Relaxed structures from a DFT study of Hf(OEt)4 adsorbed on TiN(111), with a full layer of O in the places of the next N

They can include metastable forms and reference structures, such as a clean host or a free molecule. Learned potentials proposed many of the starting structures, and made any amorphous part.

A slab (C8H20HfN57O42Ti76), relaxed in r2SCAN+rVV10 with the first 76 atoms held:
204
Lattice="13.0203 0 0 -6.5102 11.2759 0 0 0 33" pbc="T T F"
O 1.713 0.198 5
O 6.853 0.791 5
O 11.992 1.385 5
O 4.112 1.978 5
O 9.251 2.572 5
O 1.371 3.165 5
O 6.51 3.759 5
O -1.371 4.352 5
O 3.769 4.946 5
O 8.909 5.539 5
O 1.028 6.133 5
O 6.168 6.726 5
O -1.713 7.319 5
O 3.426 7.913 5
O -4.454 8.506 5
O 0.685 9.1 5
O 5.825 9.693 5
O -2.056 10.287 5
O 3.084 10.88 5
Ti 3.426 0.396 5.95
Ti 8.566 0.989 5.95
Ti 0.685 1.583 5.95
Ti 5.825 2.176 5.95
Ti 10.964 2.769 5.95
Ti 3.084 3.363 5.95
Ti 8.223 3.957 5.95
Ti 0.343 4.55 5.95
Ti 5.482 5.143 5.95
Ti -2.398 5.737 5.95
Ti 2.741 6.33 5.95
Ti 7.881 6.924 5.95
Ti 0 7.517 5.95
Ti 5.14 8.111 5.95
Ti -2.741 8.704 5.95
Ti 2.398 9.298 5.95
Ti -5.482 9.891 5.95
Ti -0.343 10.485 5.95
Ti 4.797 11.078 5.95
N 0 0 7.17
N 5.14 0.594 7.17
N 10.279 1.187 7.17
N 2.398 1.78 7.17
N 7.538 2.374 7.17
N -0.343 2.967 7.17
N 4.797 3.561 7.17
N 9.937 4.154 7.17
N 2.056 4.748 7.17
N 7.195 5.341 7.17
N -0.685 5.935 7.17
N 4.454 6.528 7.17
N -3.426 7.122 7.17
N 1.713 7.715 7.17
N 6.853 8.309 7.17
N -1.028 8.902 7.17
N 4.112 9.495 7.17
N -3.769 10.089 7.17
N 1.371 10.682 7.17
Ti 1.713 0.198 8.389
Ti 6.853 0.791 8.389
Ti 11.992 1.385 8.389
Ti 4.112 1.978 8.389
Ti 9.251 2.572 8.389
Ti 1.371 3.165 8.389
Ti 6.51 3.759 8.389
Ti -1.371 4.352 8.389
Ti 3.769 4.946 8.389
Ti 8.909 5.539 8.389
Ti 1.028 6.133 8.389
Ti 6.168 6.726 8.389
Ti -1.713 7.319 8.389
Ti 3.426 7.913 8.389
Ti -4.454 8.506 8.389
Ti 0.685 9.1 8.389
Ti 5.825 9.693 8.389
Ti -2.056 10.287 8.389
Ti 3.084 10.88 8.389
N 3.428 0.397 9.604
N 8.575 0.978 9.598
N 0.694 1.585 9.609
N 5.821 2.185 9.615
N 10.961 2.776 9.611
N 3.094 3.371 9.613
N 8.212 3.959 9.611
N 0.331 4.547 9.599
N 5.481 5.14 9.612
N -2.399 5.736 9.606
N 2.75 6.328 9.614
N 7.876 6.915 9.611
N 0.006 7.514 9.609
N 5.14 8.099 9.609
N -2.745 8.699 9.607
N 2.398 9.295 9.607
N -5.476 9.906 9.595
N -0.344 10.49 9.61
N 4.793 11.071 9.608
Ti 13.015 0.005 10.809
Ti 5.135 0.61 10.826
Ti 10.286 1.188 10.81
Ti 2.424 1.799 10.816
Ti 7.556 2.339 10.793
Ti -0.343 2.959 10.813
Ti 9.908 4.163 10.816
Ti 2.021 4.742 10.796
Ti -0.691 5.93 10.813
Ti -3.437 7.108 10.823
Ti 1.726 7.708 10.828
Ti 6.868 8.344 10.78
Ti -1.029 8.899 10.788
Ti 4.117 9.469 10.812
Ti -3.765 10.094 10.81
Ti 1.375 10.676 10.816
Ti 4.812 3.598 10.887
Ti 7.155 5.334 10.871
Ti 4.48 6.493 10.874
N 1.715 0.198 12.049
N 6.523 3.728 12.049
N 8.918 5.537 12.049
N 6.188 6.769 12.02
N -4.458 8.518 12.045
N 5.836 9.697 12.047
N -2.056 10.28 12.048
N 6.864 0.792 12.052
N 11.989 1.383 12.054
N 4.11 1.972 12.056
N 9.247 2.558 12.052
N 1.365 3.171 12.053
N -1.378 4.351 12.055
N 3.742 4.935 12.053
N 1.025 6.119 12.055
N -1.714 7.319 12.054
N 3.422 7.917 12.052
N 0.686 9.092 12.053
N 3.086 10.873 12.055
Ti 5.843 2.173 13.225
Ti 3.078 3.374 13.226
Ti 8.197 3.949 13.214
Ti 2.761 6.3 13.222
Ti 7.857 6.926 13.201
Ti 5.161 8.093 13.209
Ti 3.435 0.413 13.313
Ti 8.545 1.012 13.337
Ti 0.69 1.573 13.281
Ti 10.966 2.774 13.292
Ti 0.38 4.559 13.332
Ti -2.427 5.728 13.337
Ti 0.009 7.517 13.291
Ti -2.735 8.695 13.295
Ti 2.424 9.271 13.337
Ti -5.492 9.856 13.327
Ti -0.347 10.475 13.269
Ti 4.794 11.075 13.289
O 5.13 0.567 14.207
O 10.275 1.183 14.224
O 2.386 1.754 14.212
O 7.54 2.371 14.247
O -0.345 2.967 14.22
O 9.942 4.151 14.223
O 2.053 4.743 14.25
O -0.695 5.927 14.223
O -3.418 7.125 14.218
O 1.706 7.72 14.219
O 6.854 8.305 14.238
O -1.029 8.899 14.227
O 4.112 9.503 14.219
O -3.771 10.09 14.224
O 1.379 10.675 14.218
O -6.508 11.271 14.222
O 7.256 5.364 14.341
O 4.434 6.583 14.352
O 4.748 3.43 14.528
Ti 5.487 5.137 14.641
H 0.167 11.11 16.233
H 0.836 2.728 16.281
H -2.27 10.505 16.422
H 1.704 0.373 16.461
O 5.487 4.952 16.514
H 8.149 5.342 16.799
H 6.162 6.875 16.848
O 5.651 1.442 16.945
O 2.761 2.773 16.936
Hf 4.629 3.029 17.002
C 6.082 0.111 17.107
C 1.421 2.396 17.142
C 1.298 0.899 17.327
C -1.601 10.447 17.282
H 0.248 0.616 17.434
C 6.153 5.916 17.376
H -1.25 9.416 17.37
C 7.547 5.447 17.703
H 6.745 0.07 17.98
H 1.045 2.928 18.024
H 1.84 0.574 18.218
H 7.516 4.488 18.224
H -2.169 10.701 18.181
H 5.528 6.008 18.265
H 8.033 6.177 18.353
O 4.882 3.536 18.835
H 7.08 2.134 19.504
H 5.646 1.231 20.003
C 5.42 3.371 20.118
C 6.256 2.11 20.22
H 6.034 4.25 20.36
H 4.599 3.344 20.844
H 6.671 2.006 21.225

A slab (C8H20HfN57O42Ti76), relaxed in r2SCAN+rVV10 with the first 76 atoms held:
204
Lattice="13.0203 0 0 -6.5102 11.2759 0 0 0 33" pbc="T T F"
O 1.713 0.198 5
O 6.853 0.791 5
O 11.992 1.385 5
O 4.112 1.978 5
O 9.251 2.572 5
O 1.371 3.165 5
O 6.51 3.759 5
O -1.371 4.352 5
O 3.769 4.946 5
O 8.909 5.539 5
O 1.028 6.133 5
O 6.168 6.726 5
O -1.713 7.319 5
O 3.426 7.913 5
O -4.454 8.506 5
O 0.685 9.1 5
O 5.825 9.693 5
O -2.056 10.287 5
O 3.084 10.88 5
Ti 3.426 0.396 5.95
Ti 8.566 0.989 5.95
Ti 0.685 1.583 5.95
Ti 5.825 2.176 5.95
Ti 10.964 2.769 5.95
Ti 3.084 3.363 5.95
Ti 8.223 3.957 5.95
Ti 0.343 4.55 5.95
Ti 5.482 5.143 5.95
Ti -2.398 5.737 5.95
Ti 2.741 6.33 5.95
Ti 7.881 6.924 5.95
Ti 0 7.517 5.95
Ti 5.14 8.111 5.95
Ti -2.741 8.704 5.95
Ti 2.398 9.298 5.95
Ti -5.482 9.891 5.95
Ti -0.343 10.485 5.95
Ti 4.797 11.078 5.95
N 0 0 7.17
N 5.14 0.594 7.17
N 10.279 1.187 7.17
N 2.398 1.78 7.17
N 7.538 2.374 7.17
N -0.343 2.967 7.17
N 4.797 3.561 7.17
N 9.937 4.154 7.17
N 2.056 4.748 7.17
N 7.195 5.341 7.17
N -0.685 5.935 7.17
N 4.454 6.528 7.17
N -3.426 7.122 7.17
N 1.713 7.715 7.17
N 6.853 8.309 7.17
N -1.028 8.902 7.17
N 4.112 9.495 7.17
N -3.769 10.089 7.17
N 1.371 10.682 7.17
Ti 1.713 0.198 8.389
Ti 6.853 0.791 8.389
Ti 11.992 1.385 8.389
Ti 4.112 1.978 8.389
Ti 9.251 2.572 8.389
Ti 1.371 3.165 8.389
Ti 6.51 3.759 8.389
Ti -1.371 4.352 8.389
Ti 3.769 4.946 8.389
Ti 8.909 5.539 8.389
Ti 1.028 6.133 8.389
Ti 6.168 6.726 8.389
Ti -1.713 7.319 8.389
Ti 3.426 7.913 8.389
Ti -4.454 8.506 8.389
Ti 0.685 9.1 8.389
Ti 5.825 9.693 8.389
Ti -2.056 10.287 8.389
Ti 3.084 10.88 8.389
N 3.431 0.408 9.599
N 8.564 0.994 9.608
N 0.684 1.574 9.609
N 5.825 2.177 9.605
N 10.975 2.757 9.594
N 3.092 3.363 9.61
N 8.219 3.965 9.612
N 0.339 4.557 9.609
N 5.491 5.152 9.611
N -2.408 5.741 9.61
N 2.729 6.327 9.599
N 7.88 6.925 9.612
N -0.001 7.519 9.606
N 5.15 8.109 9.614
N -2.748 8.697 9.614
N 2.404 9.296 9.609
N -5.48 9.878 9.613
N -0.348 10.48 9.609
N 4.798 11.075 9.605
Ti 5.142 0.6 10.814
Ti 10.284 1.182 10.81
Ti 2.393 1.785 10.815
Ti 7.533 2.388 10.822
Ti -0.335 2.969 10.807
Ti 4.82 3.579 10.816
Ti 9.96 4.12 10.779
Ti 2.055 4.739 10.812
Ti -0.712 5.945 10.815
Ti 4.419 6.529 10.796
Ti 1.709 7.713 10.814
Ti -1.041 8.89 10.828
Ti 4.126 9.49 10.825
Ti -3.758 10.123 10.795
Ti 1.369 10.683 10.788
Ti 6.517 11.247 10.813
Ti 7.21 5.38 10.873
Ti -3.466 7.117 10.873
Ti 6.879 8.274 10.885
N 11.993 1.381 12.047
N 9.265 2.568 12.045
N 6.507 3.749 12.049
N -1.371 4.337 12.047
N 8.939 5.498 12.019
N 3.079 10.88 12.047
N 1.723 0.197 12.053
N 6.854 0.789 12.054
N 4.116 1.982 12.057
N 1.373 3.168 12.055
N 3.761 4.952 12.052
N 1.021 6.133 12.055
N 6.139 6.729 12.051
N -1.705 7.319 12.052
N 3.424 7.903 12.053
N -4.448 8.534 12.052
N 0.681 9.102 12.053
N 5.823 9.697 12.055
N -2.063 10.296 12.054
Ti 8.241 3.969 13.203
Ti 5.495 5.168 13.213
Ti -2.419 5.726 13.208
Ti 5.134 8.088 13.225
Ti -2.771 8.698 13.219
Ti -5.462 9.893 13.226
Ti 3.422 0.36 13.335
Ti 8.56 0.984 13.289
Ti 0.683 1.582 13.272
Ti 5.837 2.203 13.332
Ti 10.945 2.794 13.331
Ti 3.095 3.358 13.298
Ti 0.35 4.549 13.292
Ti 2.779 6.334 13.329
Ti -0.03 7.505 13.339
Ti 2.4 9.297 13.279
Ti -0.341 10.476 13.296
Ti 4.814 11.061 13.314
O 13.005 0.018 14.209
O 5.141 0.599 14.224
O 10.284 1.186 14.22
O 2.401 1.779 14.223
O 7.541 2.362 14.217
O -0.348 2.964 14.223
O 4.794 3.554 14.224
O 9.936 4.152 14.237
O 2.056 4.75 14.226
O -0.676 5.927 14.219
O 4.453 6.525 14.248
O 1.702 7.709 14.219
O -1.017 8.903 14.22
O 4.096 9.518 14.204
O -3.769 10.09 14.248
O 1.37 10.682 14.227
O 7.19 5.273 14.341
O -3.363 7.109 14.354
O 6.775 8.416 14.522
Ti 7.88 6.918 14.638
H 1.263 1.01 16.28
H 11.77 1.068 16.401
O 7.721 7.017 16.513
H 2.775 7.655 16.604
H 2.768 9.419 16.564
H 6.664 4.544 16.792
H 9.013 5.438 16.834
O 4.589 8.544 16.842
Hf 6.463 8.707 16.982
O -5.918 10.486 16.955
C 0.72 0.6 17.135
C 3.202 8.549 17.068
C -0.635 1.259 17.281
H -0.521 2.34 17.388
C 8.201 5.941 17.368
C 7.076 4.993 17.697
H 1.334 0.774 18.028
H 11.862 0.875 18.161
H 6.284 5.515 18.236
H 7.456 4.19 18.332
H 8.608 6.421 18.258
C 2.901 8.582 18.553
H 1.822 8.58 18.72
O 6.739 8.255 18.824
H 3.319 9.483 19.007
H 3.333 7.712 19.051
H -4.65 10.122 19.834
H 6.704 10.692 19.984
C 6.929 8.557 20.18
C -5.589 9.975 20.37
H 7.647 7.842 20.602
H 5.98 8.414 20.711
H -5.422 10.185 21.429

A slab (C8H20HfN57O42Ti76), relaxed in r2SCAN+rVV10 with the first 76 atoms held:
204
Lattice="13.0203 0 0 -6.5102 11.2759 0 0 0 33" pbc="T T F"
O 1.713 0.198 5
O 6.853 0.791 5
O 11.992 1.385 5
O 4.112 1.978 5
O 9.251 2.572 5
O 1.371 3.165 5
O 6.51 3.759 5
O -1.371 4.352 5
O 3.769 4.946 5
O 8.909 5.539 5
O 1.028 6.133 5
O 6.168 6.726 5
O -1.713 7.319 5
O 3.426 7.913 5
O -4.454 8.506 5
O 0.685 9.1 5
O 5.825 9.693 5
O -2.056 10.287 5
O 3.084 10.88 5
Ti 3.426 0.396 5.95
Ti 8.566 0.989 5.95
Ti 0.685 1.583 5.95
Ti 5.825 2.176 5.95
Ti 10.964 2.769 5.95
Ti 3.084 3.363 5.95
Ti 8.223 3.957 5.95
Ti 0.343 4.55 5.95
Ti 5.482 5.143 5.95
Ti -2.398 5.737 5.95
Ti 2.741 6.33 5.95
Ti 7.881 6.924 5.95
Ti 0 7.517 5.95
Ti 5.14 8.111 5.95
Ti -2.741 8.704 5.95
Ti 2.398 9.298 5.95
Ti -5.482 9.891 5.95
Ti -0.343 10.485 5.95
Ti 4.797 11.078 5.95
N 0 0 7.17
N 5.14 0.594 7.17
N 10.279 1.187 7.17
N 2.398 1.78 7.17
N 7.538 2.374 7.17
N -0.343 2.967 7.17
N 4.797 3.561 7.17
N 9.937 4.154 7.17
N 2.056 4.748 7.17
N 7.195 5.341 7.17
N -0.685 5.935 7.17
N 4.454 6.528 7.17
N -3.426 7.122 7.17
N 1.713 7.715 7.17
N 6.853 8.309 7.17
N -1.028 8.902 7.17
N 4.112 9.495 7.17
N -3.769 10.089 7.17
N 1.371 10.682 7.17
Ti 1.713 0.198 8.389
Ti 6.853 0.791 8.389
Ti 11.992 1.385 8.389
Ti 4.112 1.978 8.389
Ti 9.251 2.572 8.389
Ti 1.371 3.165 8.389
Ti 6.51 3.759 8.389
Ti -1.371 4.352 8.389
Ti 3.769 4.946 8.389
Ti 8.909 5.539 8.389
Ti 1.028 6.133 8.389
Ti 6.168 6.726 8.389
Ti -1.713 7.319 8.389
Ti 3.426 7.913 8.389
Ti -4.454 8.506 8.389
Ti 0.685 9.1 8.389
Ti 5.825 9.693 8.389
Ti -2.056 10.287 8.389
Ti 3.084 10.88 8.389
N 3.416 0.4 9.61
N 8.554 0.986 9.598
N 0.684 1.584 9.612
N 5.824 2.178 9.606
N 10.975 2.768 9.614
N 3.078 3.356 9.615
N 8.228 3.954 9.609
N 0.344 4.537 9.612
N 5.477 5.139 9.609
N -2.397 5.734 9.605
N 2.746 6.343 9.599
N 7.878 6.928 9.608
N -0.001 7.509 9.609
N 5.14 8.111 9.605
N -2.73 8.691 9.595
N 2.406 9.298 9.611
N -5.486 9.899 9.611
N -0.346 10.492 9.61
N 4.806 11.086 9.611
Ti 5.112 0.604 10.815
Ti 10.244 1.188 10.795
Ti 7.533 2.371 10.815
Ti 4.784 3.55 10.83
Ti 9.951 4.149 10.824
Ti 2.067 4.782 10.795
Ti 7.194 5.341 10.788
Ti -0.678 5.906 10.814
Ti 4.457 6.535 10.813
Ti -3.423 7.115 10.81
Ti 1.707 7.72 10.815
Ti 6.847 8.323 10.822
Ti -1.02 8.904 10.807
Ti 4.135 9.514 10.816
Ti -3.745 10.055 10.78
Ti 1.371 10.675 10.812
Ti 0.014 0.039 10.873
Ti 2.358 1.776 10.873
Ti -0.316 2.933 10.884
N 1.743 0.156 12.019
N 11.965 1.388 12.05
N 8.905 5.539 12.047
N -1.712 7.317 12.048
N -4.44 8.503 12.045
N 5.822 9.684 12.049
N -2.057 10.272 12.047
N 6.846 0.792 12.056
N 4.119 1.977 12.053
N 9.248 2.56 12.052
N 1.377 3.193 12.052
N 6.505 3.76 12.053
N -1.373 4.356 12.054
N 3.762 4.954 12.054
N 1.037 6.133 12.053
N 6.168 6.724 12.055
N 3.431 7.918 12.056
N 0.687 9.102 12.056
N 3.076 10.888 12.053
Ti 3.405 0.386 13.209
Ti 10.959 2.748 13.222
Ti 3.052 3.356 13.22
Ti 0.363 4.552 13.226
Ti -5.465 9.903 13.203
Ti 4.81 11.103 13.212
Ti 8.603 0.995 13.336
Ti 5.795 2.165 13.341
Ti 8.225 3.96 13.27
Ti 5.483 5.135 13.298
Ti -2.382 5.72 13.312
Ti 2.737 6.294 13.328
Ti 7.874 6.918 13.287
Ti 0 7.515 13.281
Ti 5.152 8.137 13.333
Ti -2.761 8.728 13.333
Ti 2.411 9.292 13.297
Ti -0.335 10.486 13.291
O 5.148 0.586 14.219
O 10.28 1.186 14.249
O 7.529 2.368 14.222
O 4.808 3.563 14.221
O 9.924 4.173 14.206
O 2.057 4.749 14.248
O 7.195 5.34 14.227
O -0.703 5.954 14.209
O 4.456 6.535 14.226
O -3.421 7.12 14.219
O 1.717 7.716 14.221
O 6.855 8.297 14.218
O -1.034 8.899 14.224
O 4.109 9.489 14.225
O -3.77 10.087 14.237
O 1.372 10.684 14.225
O 6.503 11.206 14.342
O 2.456 1.767 14.355
O -0.426 3.075 14.52
Ti 0.679 1.576 14.643
H 8.513 3.334 16.283
H 9.311 5.718 16.373
O 0.501 1.68 16.515
H -0.144 7.14 16.527
H 1.512 6.536 16.597
H 5.931 10.496 16.801
H 1.776 0.094 16.868
O 0.057 5.141 16.87
Hf -0.7 3.416 16.969
O 10.432 3.358 16.968
C 9.079 3.717 17.137
C 0.523 6.454 17.058
C 8.92 5.217 17.26
C 0.962 0.609 17.386
H 7.865 5.479 17.358
C 6.333 10.951 17.707
H 8.701 3.212 18.034
H 9.456 5.592 18.135
H 12.046 0.21 18.225
H 1.359 1.097 18.277
H 6.692 10.153 18.36
C 0.584 6.798 18.532
H 0.96 7.815 18.664
O -0.404 2.96 18.819
H -0.408 6.734 18.982
H 1.247 6.11 19.06
H 11.032 2.117 19.821
C -1.08 2.699 20.024
H -2.106 4.588 20.117
H -0.432 2.082 20.66
C -1.439 3.987 20.738
H -0.542 4.572 20.944
H -1.944 3.776 21.683

A slab (C8H20HfN57O42Ti76), relaxed in r2SCAN+rVV10 with the first 76 atoms held:
204
Lattice="13.0203 0 0 -6.5102 11.2759 0 0 0 33" pbc="T T F"
O 1.713 0.198 5
O 6.853 0.791 5
O 11.992 1.385 5
O 4.112 1.978 5
O 9.251 2.572 5
O 1.371 3.165 5
O 6.51 3.759 5
O -1.371 4.352 5
O 3.769 4.946 5
O 8.909 5.539 5
O 1.028 6.133 5
O 6.168 6.726 5
O -1.713 7.319 5
O 3.426 7.913 5
O -4.454 8.506 5
O 0.685 9.1 5
O 5.825 9.693 5
O -2.056 10.287 5
O 3.084 10.88 5
Ti 3.426 0.396 5.95
Ti 8.566 0.989 5.95
Ti 0.685 1.583 5.95
Ti 5.825 2.176 5.95
Ti 10.964 2.769 5.95
Ti 3.084 3.363 5.95
Ti 8.223 3.957 5.95
Ti 0.343 4.55 5.95
Ti 5.482 5.143 5.95
Ti -2.398 5.737 5.95
Ti 2.741 6.33 5.95
Ti 7.881 6.924 5.95
Ti 0 7.517 5.95
Ti 5.14 8.111 5.95
Ti -2.741 8.704 5.95
Ti 2.398 9.298 5.95
Ti -5.482 9.891 5.95
Ti -0.343 10.485 5.95
Ti 4.797 11.078 5.95
N 0 0 7.17
N 5.14 0.594 7.17
N 10.279 1.187 7.17
N 2.398 1.78 7.17
N 7.538 2.374 7.17
N -0.343 2.967 7.17
N 4.797 3.561 7.17
N 9.937 4.154 7.17
N 2.056 4.748 7.17
N 7.195 5.341 7.17
N -0.685 5.935 7.17
N 4.454 6.528 7.17
N -3.426 7.122 7.17
N 1.713 7.715 7.17
N 6.853 8.309 7.17
N -1.028 8.902 7.17
N 4.112 9.495 7.17
N -3.769 10.089 7.17
N 1.371 10.682 7.17
Ti 1.713 0.198 8.389
Ti 6.853 0.791 8.389
Ti 11.992 1.385 8.389
Ti 4.112 1.978 8.389
Ti 9.251 2.572 8.389
Ti 1.371 3.165 8.389
Ti 6.51 3.759 8.389
Ti -1.371 4.352 8.389
Ti 3.769 4.946 8.389
Ti 8.909 5.539 8.389
Ti 1.028 6.133 8.389
Ti 6.168 6.726 8.389
Ti -1.713 7.319 8.389
Ti 3.426 7.913 8.389
Ti -4.454 8.506 8.389
Ti 0.685 9.1 8.389
Ti 5.825 9.693 8.389
Ti -2.056 10.287 8.389
Ti 3.084 10.88 8.389
N 3.415 0.4 9.614
N 8.551 0.985 9.595
N 0.688 1.582 9.612
N 5.823 2.176 9.604
N 10.974 2.769 9.611
N 3.077 3.354 9.615
N 8.229 3.955 9.608
N 0.346 4.538 9.611
N 5.478 5.138 9.609
N -2.397 5.736 9.606
N 2.746 6.342 9.599
N 7.881 6.93 9.609
N -0.003 7.511 9.61
N 5.142 8.11 9.605
N -2.732 8.694 9.598
N 2.406 9.297 9.608
N -5.484 9.899 9.614
N -0.348 10.491 9.61
N 4.807 11.084 9.609
Ti 5.11 0.604 10.818
Ti 10.241 1.184 10.781
Ti 7.533 2.372 10.808
Ti 4.783 3.548 10.826
Ti 9.95 4.151 10.823
Ti 2.073 4.779 10.795
Ti 7.197 5.341 10.787
Ti -0.677 5.907 10.816
Ti 4.459 6.533 10.814
Ti -3.42 7.115 10.815
Ti 1.709 7.719 10.812
Ti 6.851 8.323 10.827
Ti -1.02 8.905 10.813
Ti 4.135 9.511 10.813
Ti -3.744 10.059 10.794
Ti 1.371 10.674 10.809
Ti 0.017 0.037 10.873
Ti 2.358 1.774 10.883
Ti -0.315 2.933 10.873
N 1.736 0.176 12.05
N 6.849 0.791 12.049
N 11.946 1.379 12.021
N 9.244 2.56 12.047
N 6.514 3.761 12.047
N 5.823 9.684 12.05
N 3.072 10.886 12.047
N 4.119 1.976 12.056
N 1.389 3.187 12.052
N -1.373 4.358 12.051
N 3.764 4.952 12.051
N 8.909 5.537 12.054
N 1.04 6.132 12.053
N 6.173 6.727 12.053
N -1.71 7.312 12.055
N 3.431 7.917 12.055
N -4.441 8.506 12.052
N 0.689 9.097 12.055
N -2.058 10.277 12.053
Ti 3.421 0.376 13.224
Ti 10.976 2.742 13.207
Ti 3.072 3.373 13.223
Ti 0.365 4.526 13.221
Ti -5.466 9.911 13.216
Ti 4.801 11.1 13.201
Ti 8.603 0.994 13.33
Ti 5.808 2.167 13.325
Ti 8.231 3.962 13.287
Ti 5.49 5.142 13.278
Ti -2.374 5.712 13.336
Ti 2.732 6.295 13.328
Ti 7.878 6.923 13.291
Ti -0.001 7.508 13.29
Ti 5.15 8.14 13.334
Ti -2.763 8.724 13.329
Ti 2.404 9.29 13.296
Ti -0.336 10.483 13.281
O 5.165 0.596 14.215
O 10.281 1.185 14.239
O 7.535 2.369 14.221
O 4.825 3.563 14.199
O 9.928 4.157 14.215
O 2.061 4.747 14.25
O 7.196 5.338 14.226
O -0.687 5.94 14.223
O 4.458 6.535 14.221
O -3.417 7.116 14.224
O 1.718 7.713 14.226
O 6.851 8.298 14.222
O -1.028 8.896 14.218
O 4.105 9.489 14.221
O -3.768 10.083 14.245
O 1.373 10.685 14.224
O 6.471 11.222 14.344
O -0.393 3.005 14.351
O 2.533 1.793 14.523
Ti 0.686 1.578 14.633
H 4.382 5.292 16.392
O 0.866 1.545 16.51
H -2.04 9.515 16.52
H -0.679 10.637 16.517
H 5.766 4.227 16.652
H 11.849 1.412 16.823
H 6.304 10.367 16.836
O 4.001 0.181 16.89
O 3.928 3.37 16.889
Hf 2.958 1.751 16.983
C 4.77 4.487 17.025
C -1.613 10.383 17.03
C -0.251 1.178 17.367
C 6.339 10.993 17.729
H -0.185 1.824 18.243
H -5.761 10.787 18.279
H 5.491 10.729 18.363
C 4.837 4.936 18.471
C -1.358 10.074 18.489
H 5.501 5.797 18.566
H -0.672 9.229 18.578
O 2.422 1.779 18.822
H 3.847 5.222 18.829
H -2.29 9.817 18.997
H -0.916 10.934 18.995
H 5.219 4.133 19.106
C 2.468 2.205 20.157
H 2.592 3.295 20.186
H 4.557 1.776 20.453
H 1.506 1.973 20.633
H 3.477 0.446 20.887
C 3.596 1.53 20.909
H 3.614 1.859 21.95
